Relaxed structures from a DFT study of a Si dangling bond (backed by two O and one Si) near the interface of SiO2 on Si0.75Ge0.25(110) strained to Si

They can include metastable forms and reference structures, such as a clean host or a free molecule. Learned potentials proposed many of the starting structures, and made any amorphous part.

A reaction's end (Ge24H7O73Si128, charge +1), relaxed in r2SCAN:
232
Lattice="10.8886 0 0 0 11.5491 0 -0.1192 0.8476 31.2664" pbc="T T T"
Si 1.499 0.322 0.62
Si 7.94 2.163 0.638
Si 1.522 4.096 0.558
Si 7.979 6.077 0.617
Si 2.871 6.039 0.68
Si 1.469 7.899 0.654
Si 2.733 9.881 0.701
Si 2.907 2.199 0.777
Si 6.69 4.136 0.831
Si 6.727 8.035 0.835
Si 8.088 9.936 0.809
Si 6.644 0.214 0.853
Si 0.01 0.302 2.504
Si 9.503 2.202 2.455
Si 0.026 4.12 2.457
Si 9.503 6.023 2.456
Ge 0.021 7.949 2.57
Si 9.549 9.923 2.624
Si 4.037 6.05 2.711
Si 3.996 9.903 2.689
Si 5.355 0.246 2.779
Si 4.055 2.18 2.788
Ge 5.408 4.124 2.805
Ge 5.405 7.995 2.784
Si 1.245 0.269 4.539
Si 8.164 2.192 4.462
Si 1.291 4.158 4.489
Si 8.204 6.042 4.486
Si 6.79 0.287 4.614
Ge 2.618 2.198 4.643
Si 2.672 6.046 4.601
Si 1.304 7.942 4.608
Ge 2.649 9.899 4.63
Ge 8.188 9.902 4.601
Si 6.861 4.128 4.654
Si 6.829 7.945 4.665
Si 10.853 0.243 6.504
Ge 9.469 2.168 6.475
Ge -0.019 4.149 6.491
Si 4.083 6.041 6.502
Si 9.499 6.086 6.459
Si -0.025 7.977 6.546
Si 5.458 0.256 6.555
Ge 4.078 2.206 6.588
Si 5.471 4.142 6.55
Si 5.435 7.97 6.563
Si 4.083 9.897 6.557
Si 9.515 9.888 6.578
Ge 8.122 6.06 8.416
Ge 1.345 0.266 8.466
Si 6.79 0.264 8.484
Si 2.701 2.219 8.527
Si 8.124 2.188 8.461
Si 1.335 4.105 8.475
Si 6.774 4.1 8.489
Ge 2.716 6.048 8.469
Si 1.338 7.993 8.473
Si 6.748 8.004 8.518
Si 2.736 9.872 8.494
Si 8.144 9.896 8.493
Si 9.487 2.186 10.386
Si -0.015 4.084 10.403
Si 4.074 6.083 10.427
Ge 9.541 6.059 10.391
Si 0.014 8.016 10.426
Si 9.512 9.898 10.409
Si -0.037 11.818 10.432
Ge 5.402 11.813 10.439
Si 4.01 2.2 10.463
Ge 5.414 4.122 10.456
Si 5.426 7.985 10.471
Si 4.032 9.861 10.463
Si 8.129 2.191 12.313
Si 1.314 4.099 12.346
Ge 2.671 6.062 12.349
Si 2.674 2.186 12.392
Si 6.779 4.093 12.411
Ge 8.132 6.051 12.376
Si 1.303 8.017 12.402
Si 6.742 7.99 12.427
Si 2.701 9.899 12.411
Ge 8.158 9.897 12.381
Si 1.338 11.805 12.355
Si 6.773 11.832 12.394
Ge 9.512 2.218 14.246
Si 4.052 2.17 14.302
Si 0.004 4.15 14.292
Si 5.42 4.071 14.332
Ge 4.094 6.063 14.33
Si 9.523 6.059 14.303
Si -0.038 7.979 14.348
Ge 0.008 11.782 14.346
Si 5.413 11.824 14.314
Si 5.419 8.03 14.383
Si 4.028 9.918 14.38
Si 9.478 9.865 14.373
Si 1.454 4.095 16.15
Ge 8.064 6.051 16.191
Si 6.745 11.827 16.25
Si 2.778 2.166 16.264
Ge 8.183 2.195 16.26
Si 6.716 4.094 16.284
Si 2.725 6.031 16.269
Ge 1.313 7.974 16.347
Si 8.065 9.906 16.258
Si 1.351 11.848 16.332
Si 6.679 8.014 16.38
Si 2.712 9.926 16.372
Si 9.515 5.934 18.035
Si 0.177 4.179 18.057
Si 4.101 2.178 18.228
Si 9.654 2.312 18.158
Si 3.995 6.002 18.233
Si 10.651 7.976 18.219
Si 9.401 9.976 18.161
Si 5.451 11.802 18.209
Si 5.413 4.12 18.264
Si -0.034 11.806 18.254
Si 5.278 7.944 18.354
Si 4.003 9.977 18.375
H 3.175 2.151 19.401
O 8.609 2.743 19.373
O 8.611 5.514 19.368
O 1.012 4.313 19.5
O 6.438 11.738 19.537
O 6.377 4.127 19.626
O 3.021 6.04 19.578
O 8.541 10.105 19.576
O 0.839 11.565 19.637
O 6.119 7.682 19.784
O 3.132 10.268 19.765
Si 7.963 4.127 19.901
Si 1.857 5.331 20.433
Si 0.279 7.935 20.482
Si 7.434 10.873 20.457
Si 1.776 10.641 20.578
O 0.882 6.503 21.036
O 1.095 9.229 21.005
H 9.847 7.972 21.189
Si 6.128 8.207 21.298
O 6.665 9.728 21.318
O 8.34 4.138 21.467
O 8.089 11.907 21.519
O 2.458 4.537 21.696
O 4.672 8.193 22.013
O 1.967 11.452 21.956
H 9.842 6.432 22.22
O 7.067 7.225 22.25
O 3.089 2.116 22.58
O 4.927 4.008 22.563
Si 3.33 3.705 22.743
Si 8.703 4.506 22.946
Si 7.697 0.858 23
O 6.649 2.081 22.987
O 9.25 6.182 22.967
Si 2.093 0.977 23.151
O 9.959 3.724 23.515
Si 8.064 7.372 23.505
O 0.71 1.69 23.625
Si 6.054 3.45 23.588
Si 4.48 8.331 23.617
O 8.444 8.929 23.686
O 9.028 1.281 23.79
O 7.337 4.458 23.783
O 6.97 11.206 23.776
O 3.277 9.314 23.991
Si 10.227 2.26 24.216
O 4.139 6.861 24.221
O 5.894 8.872 24.241
O 2.93 4.062 24.28
Si 7.228 9.776 24.431
O 2.696 11.789 24.463
O 0.82 10.063 24.792
O 5.347 3.297 25.035
O 7.917 6.784 24.991
Si 2.412 10.275 24.977
H 0.373 9.26 25.067
Si 3.893 3.806 25.571
O 10.151 2.504 25.813
Si 3.63 6.706 25.76
O 2.027 6.967 25.852
O 7.606 9.991 25.977
O 10.321 7.145 26.109
O 9.108 4.855 26.322
O 4.017 5.239 26.321
Si 8.857 6.448 26.295
H 6.663 0.754 26.526
O 3.276 2.679 26.522
O 2.866 10.02 26.512
O 4.397 7.862 26.571
Si 0.833 7.029 26.941
Si 9.485 3.416 26.982
Si 6.767 10.934 27.027
O 5.312 10.29 27.174
Si 4.081 9.281 27.292
O 8.138 2.789 27.624
O 8.134 7.033 27.6
O 1.384 1.309 27.786
O 0.891 5.745 27.883
O 1.011 8.31 27.886
Si 2.664 2.274 27.955
O 10.493 3.579 28.231
O 7.482 10.895 28.469
O 9.875 12.037 28.544
O 2.196 3.629 28.714
O 9.687 9.436 28.703
O 3.755 1.475 28.843
Si 0.814 4.457 28.841
O 3.861 8.885 28.843
O 7.39 4.953 28.883
Si 7.454 3.354 28.99
Si 7.426 6.55 28.979
Si 0.549 12.13 28.963
O 5.931 2.843 29.063
O 5.923 7.151 29.056
Si 0.36 9.188 29.066
O 1.119 10.618 29.121
Si 8.946 10.824 29.106
Si 4.776 7.989 29.85
Si 4.812 2.062 29.92
O 8.313 2.922 30.303
O 8.324 6.979 30.267
O 0.675 1.341 30.386
O 0.568 4.873 30.378
O 0.482 8.513 30.522
O 3.794 6.981 30.65
O 8.89 10.912 30.709
O 5.539 0.904 30.778
O 5.534 9.005 30.846
H 3.559 10.745 30.827
O 4.004 3.049 30.912
H 5.604 5.026 30.973

A reaction's end (Ge24H7O73Si128, charge +1), relaxed in r2SCAN:
232
Lattice="10.8886 0 0 0 11.5491 0 -0.1192 0.8476 31.2664" pbc="T T T"
Si 1.494 0.324 0.616
Si 7.933 2.161 0.634
Si 1.509 4.097 0.553
Si 7.966 6.077 0.637
Si 1.465 7.901 0.649
Si 2.862 6.038 0.68
Si 2.727 9.883 0.699
Si 2.899 2.204 0.775
Si 6.684 4.134 0.837
Si 6.714 8.036 0.843
Si 8.076 9.936 0.806
Si 6.634 0.215 0.852
Si 0.006 0.303 2.503
Si 9.498 2.202 2.452
Si 0.019 4.12 2.458
Si 9.498 6.025 2.465
Ge 0.017 7.952 2.566
Si 9.543 9.925 2.619
Si 4.031 6.049 2.711
Si 3.989 9.905 2.688
Si 5.348 0.247 2.78
Si 4.047 2.18 2.788
Ge 5.402 4.122 2.808
Ge 5.396 7.996 2.792
Si 1.241 0.269 4.538
Si 8.162 2.192 4.459
Si 1.288 4.159 4.488
Si 8.201 6.043 4.491
Si 6.787 0.288 4.612
Ge 2.614 2.198 4.644
Si 2.668 6.046 4.599
Si 1.301 7.943 4.603
Ge 2.645 9.901 4.63
Ge 8.186 9.903 4.598
Si 6.858 4.128 4.653
Si 6.827 7.946 4.667
Si 10.852 0.243 6.503
Ge 9.469 2.168 6.471
Ge -0.019 4.149 6.49
Si 5.471 4.142 6.549
Si 4.084 6.041 6.498
Si 9.499 6.086 6.461
Si -0.026 7.978 6.541
Si 5.458 0.256 6.552
Ge 4.078 2.206 6.586
Si 5.435 7.97 6.565
Si 4.084 9.897 6.554
Si 9.514 9.888 6.575
Ge 8.124 6.06 8.417
Ge 1.348 0.266 8.463
Si 6.794 0.265 8.48
Si 2.704 2.219 8.527
Si 8.128 2.188 8.457
Si 1.338 4.105 8.473
Si 6.777 4.099 8.485
Ge 2.719 6.048 8.464
Si 1.341 7.994 8.464
Si 6.752 8.004 8.519
Si 2.74 9.873 8.491
Si 8.147 9.897 8.493
Si 9.494 2.186 10.381
Si -0.009 4.084 10.402
Ge 5.419 4.122 10.45
Si 4.081 6.083 10.418
Ge 9.546 6.059 10.39
Si 0.018 8.017 10.414
Si 9.518 9.899 10.409
Si -0.03 11.819 10.429
Ge 5.408 11.814 10.433
Si 4.015 2.2 10.46
Si 5.433 7.985 10.473
Si 4.04 9.861 10.459
Si 8.138 2.19 12.307
Si 1.323 4.098 12.345
Ge 2.68 6.061 12.339
Si 2.685 2.186 12.393
Si 6.787 4.091 12.403
Ge 8.138 6.05 12.377
Si 1.316 8.018 12.382
Si 6.75 7.99 12.431
Si 2.712 9.899 12.407
Ge 8.165 9.898 12.383
Si 1.349 11.804 12.351
Si 6.781 11.834 12.385
Ge 9.522 2.215 14.24
Si 4.064 2.17 14.304
Si 0.014 4.146 14.292
Si 5.434 4.071 14.324
Ge 4.111 6.064 14.313
Si 9.533 6.056 14.303
Si -0.035 7.98 14.316
Ge 0.021 11.783 14.341
Si 5.428 11.824 14.306
Si 5.434 8.032 14.393
Si 4.042 9.921 14.375
Si 9.488 9.869 14.376
Si 1.467 4.087 16.15
Si 2.746 6.017 16.249
Ge 8.081 6.056 16.198
Si 6.754 11.824 16.242
Si 2.798 2.162 16.273
Ge 8.196 2.191 16.253
Si 6.74 4.09 16.269
Ge 1.356 7.974 16.28
Si 8.081 9.905 16.273
Si 1.355 11.855 16.332
Si 6.689 8.017 16.4
Si 2.728 9.941 16.369
Si 0.198 4.165 18.063
Si 9.525 5.904 18.051
Si 10.637 7.979 18.102
Si 4.133 2.176 18.233
Si 9.642 2.328 18.165
Si 5.455 4.112 18.248
Si 4.037 5.984 18.193
Si 9.411 10.003 18.19
Si 5.475 11.792 18.209
Si -0.029 11.839 18.259
Si 5.284 7.942 18.378
Si 4.009 9.979 18.378
H 3.211 2.162 19.411
O 8.614 2.766 19.378
O 8.638 5.524 19.393
O 1.029 4.293 19.508
O 3.072 5.983 19.544
O 6.501 11.7 19.498
O 6.397 4.152 19.61
O 8.587 10.054 19.629
O 0.853 11.632 19.641
O 6.079 7.67 19.818
O 3.113 10.274 19.76
Si 7.975 4.143 19.952
Si 0.628 7.926 20.214
Si 1.92 5.283 20.419
Si 7.449 10.846 20.481
Si 1.782 10.708 20.579
O 1.004 6.56 20.948
O 1.048 9.267 20.948
H 9.613 8.252 20.98
H 9.722 7.562 21.288
Si 6.075 8.197 21.345
O 6.646 9.713 21.311
O 8.304 4.124 21.506
O 8.098 11.893 21.522
O 2.489 4.53 21.702
O 4.591 8.249 22.004
O 1.948 11.452 21.98
O 6.944 7.215 22.319
O 3.091 2.104 22.573
O 4.948 3.993 22.574
Si 3.359 3.689 22.758
Si 7.706 0.856 23.01
O 6.614 2.038 22.986
Si 8.732 4.621 22.962
O 9.165 6.201 22.991
Si 2.082 0.994 23.178
O 9.982 3.764 23.486
Si 8.057 7.281 23.518
O 0.708 1.715 23.631
Si 6.086 3.43 23.602
Si 4.419 8.361 23.62
O 8.388 8.873 23.662
O 9.036 1.315 23.77
O 7.366 4.402 23.821
O 7.019 11.188 23.786
O 3.175 9.3 23.989
Si 10.218 2.319 24.195
O 4.106 6.879 24.213
O 5.801 8.952 24.241
O 2.935 4.048 24.283
Si 7.21 9.736 24.421
O 2.68 11.793 24.48
O 0.767 10.113 24.841
O 5.346 3.275 25.041
Si 2.366 10.283 24.999
O 7.814 6.842 25.068
H 0.309 9.296 25.051
Si 3.903 3.803 25.575
O 10.137 2.542 25.8
Si 3.609 6.707 25.755
O 2.004 6.954 25.854
O 7.579 9.938 25.978
O 10.291 7.168 26.114
O 9.083 4.887 26.338
O 4.017 5.243 26.311
Si 8.816 6.481 26.301
H 6.671 0.724 26.501
O 3.272 2.687 26.534
O 2.849 10.025 26.524
O 4.37 7.862 26.575
Si 0.803 7.035 26.933
Si 9.466 3.443 26.97
Si 6.76 10.906 27.013
O 5.294 10.291 27.193
Si 4.064 9.281 27.297
O 8.124 2.803 27.619
O 8.149 7.051 27.648
O 1.371 1.318 27.79
O 0.862 5.761 27.893
O 1.007 8.316 27.882
Si 2.649 2.286 27.959
O 10.473 3.585 28.229
O 7.474 10.885 28.46
O 9.863 12.038 28.548
O 2.175 3.64 28.719
O 9.683 9.437 28.708
Si 0.79 4.466 28.837
O 3.734 1.486 28.857
O 7.381 4.957 28.916
O 3.848 8.882 28.851
Si 7.448 3.358 28.988
Si 7.427 6.555 29.002
Si 0.537 12.133 28.962
O 5.924 2.845 29.068
O 5.921 7.153 29.078
Si 0.357 9.191 29.06
O 1.112 10.624 29.125
Si 8.935 10.821 29.1
Si 4.802 2.069 29.922
Si 4.766 7.989 29.855
O 8.303 2.913 30.304
O 8.32 6.983 30.297
O 0.662 1.342 30.39
O 0.549 4.873 30.382
O 0.482 8.515 30.519
O 3.785 6.976 30.655
O 8.873 10.91 30.706
O 5.524 0.909 30.784
H 3.557 10.748 30.829
O 4.002 3.059 30.921
O 5.513 9.004 30.864
H 5.592 5.031 30.984

A reaction's end (Ge24H7O73Si128, charge +1), relaxed in r2SCAN:
232
Lattice="10.8886 0 0 0 11.5491 0 -0.1192 0.8476 31.2664" pbc="T T T"
Si 1.51 4.101 0.55
Si 1.492 0.327 0.617
Si 7.933 2.163 0.63
Si 7.967 6.079 0.634
Si 2.863 6.042 0.678
Si 1.464 7.904 0.654
Si 2.726 9.886 0.7
Si 6.634 0.216 0.848
Si 2.9 2.206 0.772
Si 6.683 4.136 0.835
Si 6.715 8.038 0.845
Si 8.076 9.937 0.807
Si 0.005 0.305 2.504
Si 9.497 2.204 2.45
Si 0.02 4.121 2.456
Si 9.498 6.025 2.464
Ge 0.015 7.952 2.57
Si 9.543 9.926 2.621
Si 4.031 6.049 2.71
Si 3.989 9.906 2.689
Si 5.348 0.248 2.777
Si 4.046 2.181 2.786
Ge 5.402 4.123 2.807
Ge 5.395 7.997 2.793
Si 1.239 0.27 4.539
Si 8.161 2.193 4.458
Si 1.287 4.159 4.487
Si 8.2 6.042 4.49
Si 6.786 0.289 4.61
Ge 2.613 2.198 4.643
Si 2.668 6.046 4.599
Si 1.3 7.943 4.606
Ge 2.644 9.901 4.63
Ge 8.185 9.904 4.6
Si 6.857 4.128 4.654
Si 6.826 7.946 4.668
Si 10.85 0.243 6.505
Si 5.456 0.255 6.549
Ge 9.468 2.168 6.472
Ge -0.02 4.148 6.49
Si 4.082 6.04 6.499
Si 9.497 6.085 6.461
Si 10.861 7.977 6.544
Ge 4.076 2.205 6.587
Si 5.469 4.141 6.55
Si 5.433 7.969 6.565
Si 4.082 9.896 6.555
Si 9.512 9.887 6.578
Ge 8.121 6.057 8.417
Ge 1.346 0.263 8.466
Si 6.792 0.262 8.476
Si 2.701 2.217 8.528
Si 8.126 2.186 8.458
Si 1.336 4.103 8.474
Si 6.774 4.097 8.487
Ge 2.717 6.046 8.466
Si 1.338 7.991 8.468
Si 6.749 8.002 8.52
Si 2.737 9.87 8.492
Si 8.145 9.894 8.496
Si 9.491 2.183 10.382
Si -0.011 4.082 10.403
Si 4.078 6.079 10.422
Ge 9.543 6.055 10.39
Si 0.016 8.012 10.42
Si 9.516 9.894 10.412
Si -0.034 11.815 10.432
Ge 5.404 11.81 10.426
Si 4.011 2.196 10.463
Ge 5.416 4.118 10.453
Si 5.43 7.981 10.474
Si 4.036 9.857 10.46
Si 8.136 2.187 12.309
Si 1.319 4.095 12.347
Ge 2.677 6.057 12.344
Si 2.678 2.181 12.395
Si 6.783 4.086 12.407
Ge 8.138 6.043 12.379
Si 1.308 8.012 12.392
Si 6.747 7.983 12.432
Si 2.706 9.893 12.408
Ge 8.161 9.892 12.388
Si 1.343 11.799 12.356
Si 6.779 11.829 12.374
Ge 9.52 2.215 14.243
Si 4.055 2.164 14.306
Si 0.018 4.141 14.299
Si 5.429 4.062 14.329
Ge 4.103 6.053 14.321
Si 9.531 6.05 14.305
Si -0.03 7.969 14.336
Ge 0.014 11.779 14.349
Si 5.416 11.818 14.282
Si 5.424 8.023 14.389
Si 4.034 9.913 14.376
Si 9.49 9.858 14.383
Si 1.465 4.081 16.164
Ge 8.08 6.042 16.199
Si 6.755 11.832 16.201
Si 2.798 2.153 16.284
Ge 8.198 2.194 16.258
Si 6.728 4.087 16.279
Si 2.743 6.012 16.261
Ge 1.342 7.961 16.314
Si 8.043 9.891 16.262
Si 1.355 11.845 16.337
Si 6.674 7.991 16.396
Si 2.721 9.924 16.371
Si 0.195 4.176 18.08
Si 9.519 5.919 18.052
Si 9.501 9.945 18.067
Si 4.143 2.159 18.244
Si 9.641 2.33 18.179
Si 4.013 5.979 18.222
Si 10.719 7.936 18.205
Si 5.479 11.769 18.151
Si 5.442 4.111 18.262
Si -0.026 11.837 18.274
Si 5.274 7.931 18.374
Si 4.005 9.97 18.377
H 3.228 2.115 19.424
O 8.606 2.759 19.389
O 8.616 5.518 19.379
O 6.613 11.623 19.374
O 1.03 4.312 19.514
O 6.386 4.138 19.623
O 3.056 6.003 19.566
O 8.652 9.984 19.728
O 0.831 11.575 19.653
O 6.098 7.682 19.81
O 3.141 10.307 19.758
Si 7.967 4.142 19.956
H 9.024 9.277 20.307
Si 1.888 5.327 20.447
Si 0.333 7.932 20.476
Si 7.395 10.872 20.527
Si 1.793 10.666 20.594
O 0.957 6.537 21.013
O 1.103 9.253 20.997
H 9.838 8.05 21.069
Si 6.071 8.168 21.346
O 6.643 9.703 21.314
O 8.29 4.127 21.51
O 8.06 11.921 21.526
O 2.499 4.534 21.696
O 4.596 8.231 22.007
O 1.98 11.476 21.962
O 6.97 7.213 22.306
O 3.115 2.119 22.591
O 4.959 4.013 22.589
Si 3.365 3.71 22.76
Si 7.702 0.87 23.045
O 6.613 2.046 23.023
Si 8.743 4.622 22.961
O 9.188 6.191 22.999
Si 2.103 1 23.171
O 9.988 3.748 23.47
Si 8.095 7.285 23.5
O 0.723 1.712 23.632
Si 6.09 3.453 23.623
Si 4.424 8.352 23.625
O 8.401 8.886 23.638
O 9.055 1.298 23.77
O 7.382 4.407 23.835
O 7.02 11.181 23.784
O 3.189 9.3 23.991
Si 10.234 2.316 24.192
O 4.114 6.874 24.222
O 5.813 8.944 24.231
O 2.94 4.068 24.287
Si 7.221 9.726 24.42
O 2.696 11.794 24.475
O 0.776 10.115 24.832
H 0.327 9.286 25.014
Si 2.375 10.287 24.993
O 5.35 3.299 25.06
O 7.832 6.869 25.056
Si 3.899 3.815 25.583
O 10.138 2.547 25.795
Si 3.61 6.713 25.763
O 2.008 6.97 25.856
O 7.59 9.931 25.974
O 10.296 7.181 26.122
O 9.088 4.897 26.329
O 4.008 5.251 26.33
Si 8.822 6.492 26.295
H 6.699 0.723 26.492
O 3.265 2.692 26.532
O 2.851 10.031 26.521
O 4.377 7.87 26.576
Si 0.809 7.044 26.938
Si 9.468 3.453 26.962
Si 6.771 10.905 27.006
O 5.299 10.303 27.173
Si 4.07 9.292 27.292
O 8.126 2.813 27.612
O 8.144 7.054 27.641
O 1.369 1.32 27.792
O 0.872 5.764 27.89
O 1.017 8.318 27.893
Si 2.647 2.288 27.959
O 10.473 3.594 28.223
O 7.475 10.877 28.457
O 9.86 12.039 28.549
O 2.175 3.64 28.724
O 9.686 9.436 28.708
Si 0.792 4.471 28.835
O 3.858 8.9 28.849
O 3.735 1.487 28.853
O 7.377 4.962 28.913
Si 7.448 3.363 28.983
Si 7.426 6.56 28.998
Si 0.534 12.137 28.964
O 5.926 2.845 29.063
O 5.921 7.16 29.077
Si 0.359 9.194 29.066
O 1.111 10.629 29.132
Si 8.935 10.819 29.1
Si 4.804 2.069 29.918
Si 4.768 7.999 29.853
O 8.304 2.918 30.299
O 8.319 6.986 30.294
O 0.657 1.347 30.392
O 0.548 4.878 30.379
O 0.479 8.52 30.526
O 3.782 6.988 30.65
O 8.872 10.909 30.706
O 5.526 0.909 30.779
H 3.556 10.749 30.831
O 4.005 3.058 30.919
O 5.516 9.009 30.866
H 5.589 5.034 30.984

A reaction's end (Ge24H7O73Si128, charge +1), relaxed in r2SCAN:
232
Lattice="10.8886 0 0 0 11.5491 0 -0.1192 0.8476 31.2664" pbc="T T T"
Si 1.494 0.324 0.617
Si 7.933 2.161 0.635
Si 1.508 4.097 0.555
Si 7.966 6.078 0.637
Si 1.465 7.901 0.647
Si 2.861 6.037 0.681
Si 2.727 9.883 0.699
Si 2.899 2.204 0.777
Si 6.683 4.134 0.837
Si 6.713 8.037 0.842
Si 8.075 9.936 0.806
Si 6.633 0.216 0.852
Si 0.005 0.303 2.503
Si 9.497 2.202 2.453
Si 0.018 4.12 2.459
Si 9.498 6.025 2.465
Ge 0.016 7.952 2.565
Si 9.542 9.925 2.619
Si 4.03 6.049 2.711
Si 3.989 9.905 2.689
Si 5.348 0.247 2.78
Si 4.047 2.18 2.789
Ge 5.401 4.122 2.809
Ge 5.395 7.996 2.792
Si 1.24 0.27 4.538
Si 8.161 2.193 4.46
Si 1.287 4.159 4.488
Si 8.2 6.043 4.491
Si 6.787 0.288 4.612
Ge 2.613 2.198 4.644
Si 2.668 6.047 4.6
Si 1.3 7.944 4.603
Ge 2.644 9.901 4.63
Ge 8.185 9.903 4.598
Si 6.858 4.128 4.654
Si 6.826 7.946 4.667
Si 10.851 0.244 6.504
Ge 9.469 2.169 6.472
Ge -0.02 4.149 6.49
Si 5.47 4.143 6.549
Si 4.083 6.042 6.498
Si 9.498 6.087 6.461
Si 10.862 7.979 6.541
Si 5.458 0.257 6.553
Ge 4.077 2.207 6.587
Si 5.435 7.971 6.565
Si 4.083 9.898 6.554
Si 9.513 9.889 6.576
Ge 8.123 6.061 8.417
Ge 1.347 0.266 8.463
Si 6.793 0.265 8.48
Si 2.703 2.22 8.527
Si 8.127 2.189 8.458
Si 1.337 4.106 8.473
Si 6.777 4.1 8.485
Ge 2.719 6.049 8.464
Si 1.341 7.994 8.464
Si 6.751 8.005 8.519
Si 2.739 9.873 8.492
Si 8.146 9.898 8.493
Si 9.493 2.187 10.382
Si -0.009 4.085 10.402
Si 4.081 6.084 10.419
Ge 9.546 6.06 10.39
Si 0.017 8.018 10.414
Si 9.517 9.9 10.409
Si -0.031 11.819 10.43
Ge 5.407 11.815 10.433
Si 4.014 2.201 10.461
Ge 5.419 4.122 10.45
Si 5.432 7.986 10.474
Si 4.04 9.862 10.459
Si 8.137 2.191 12.308
Si 1.323 4.099 12.345
Ge 2.68 6.062 12.339
Si 2.684 2.187 12.394
Si 6.786 4.092 12.403
Ge 8.138 6.051 12.377
Si 1.315 8.019 12.382
Si 6.75 7.991 12.431
Si 2.712 9.9 12.407
Ge 8.165 9.899 12.383
Si 1.348 11.805 12.351
Si 6.781 11.835 12.386
Ge 9.521 2.216 14.242
Si 4.063 2.17 14.304
Si 0.014 4.147 14.293
Si 5.433 4.072 14.325
Ge 4.11 6.065 14.313
Si 9.533 6.057 14.303
Si -0.035 7.981 14.316
Ge 0.02 11.784 14.342
Si 5.427 11.825 14.307
Si 5.434 8.033 14.393
Si 4.041 9.922 14.376
Si 9.487 9.87 14.377
Si 1.467 4.088 16.15
Si 2.746 6.018 16.25
Ge 8.08 6.057 16.198
Si 6.753 11.825 16.243
Si 2.798 2.163 16.273
Ge 8.195 2.192 16.255
Si 6.74 4.091 16.269
Ge 1.356 7.974 16.28
Si 8.08 9.906 16.273
Si 1.354 11.855 16.332
Si 6.689 8.018 16.401
Si 2.727 9.941 16.37
Si 0.197 4.166 18.063
Si 9.524 5.905 18.051
Si 10.637 7.979 18.103
Si 4.132 2.177 18.234
Si 9.641 2.328 18.167
Si 5.454 4.113 18.247
Si 4.037 5.985 18.193
Si 9.41 10.003 18.19
Si 5.474 11.792 18.21
Si -0.03 11.84 18.26
Si 5.283 7.943 18.379
Si 4.009 9.98 18.379
H 3.21 2.163 19.411
O 8.616 2.768 19.382
O 8.638 5.525 19.393
O 1.028 4.293 19.509
O 3.071 5.983 19.544
O 6.501 11.7 19.498
O 6.397 4.152 19.609
O 8.586 10.053 19.629
O 0.851 11.632 19.642
O 6.078 7.67 19.819
O 3.112 10.275 19.761
Si 7.974 4.145 19.953
Si 0.627 7.926 20.215
Si 1.919 5.283 20.419
Si 7.449 10.846 20.481
Si 1.781 10.708 20.58
O 1.004 6.56 20.949
O 1.047 9.267 20.95
H 9.612 8.255 20.986
H 9.72 7.562 21.286
Si 6.074 8.198 21.346
O 6.645 9.714 21.311
O 8.298 4.13 21.507
O 8.1 11.892 21.521
O 2.488 4.53 21.702
O 4.59 8.25 22.004
O 1.947 11.452 21.981
O 6.943 7.216 22.32
O 3.093 2.104 22.573
O 4.948 3.994 22.574
Si 3.36 3.689 22.757
Si 7.707 0.856 23.009
O 6.617 2.04 22.983
Si 8.731 4.623 22.963
O 9.164 6.202 22.994
Si 2.083 0.995 23.179
O 9.981 3.763 23.483
Si 8.055 7.283 23.52
O 0.71 1.717 23.631
Si 6.086 3.43 23.601
Si 4.417 8.361 23.62
O 8.386 8.875 23.663
O 9.038 1.313 23.769
O 7.365 4.403 23.824
O 7.017 11.191 23.786
O 3.172 9.299 23.989
Si 10.218 2.319 24.194
O 4.105 6.879 24.213
O 5.798 8.955 24.242
O 2.935 4.047 24.282
Si 7.208 9.739 24.422
O 2.682 11.793 24.48
O 0.766 10.117 24.844
O 5.346 3.272 25.04
Si 2.366 10.284 24.999
O 7.812 6.844 25.069
H 0.306 9.302 25.057
Si 3.904 3.801 25.574
O 10.135 2.543 25.798
Si 3.609 6.705 25.755
O 2.004 6.95 25.856
O 7.576 9.941 25.978
O 10.29 7.168 26.114
O 9.081 4.888 26.338
O 4.02 5.242 26.31
Si 8.815 6.481 26.302
H 6.662 0.724 26.501
O 3.272 2.687 26.533
O 2.851 10.026 26.523
O 4.37 7.861 26.576
Si 0.802 7.037 26.934
Si 9.465 3.444 26.969
Si 6.757 10.908 27.015
O 5.295 10.288 27.202
Si 4.063 9.279 27.298
O 8.124 2.803 27.62
O 8.148 7.052 27.649
O 1.371 1.32 27.79
O 0.857 5.768 27.901
O 1.006 8.322 27.876
Si 2.648 2.288 27.959
O 10.473 3.587 28.227
O 7.475 10.891 28.46
O 9.863 12.041 28.549
O 2.175 3.644 28.717
O 9.682 9.44 28.708
Si 0.788 4.468 28.838
O 3.733 1.489 28.857
O 7.382 4.958 28.916
O 3.843 8.877 28.852
Si 7.448 3.358 28.989
Si 7.427 6.556 29.002
Si 0.537 12.136 28.962
O 5.924 2.847 29.069
O 5.92 7.153 29.078
Si 0.357 9.194 29.058
O 1.112 10.627 29.126
Si 8.935 10.824 29.1
Si 4.801 2.071 29.923
Si 4.764 7.987 29.855
O 8.304 2.913 30.304
O 8.319 6.984 30.298
O 0.663 1.345 30.391
O 0.547 4.869 30.384
O 0.484 8.515 30.516
O 3.786 6.973 30.657
O 8.873 10.912 30.707
O 5.523 0.91 30.785
H 3.557 10.749 30.829
O 4.002 3.061 30.921
O 5.512 9.004 30.863
H 5.592 5.031 30.984
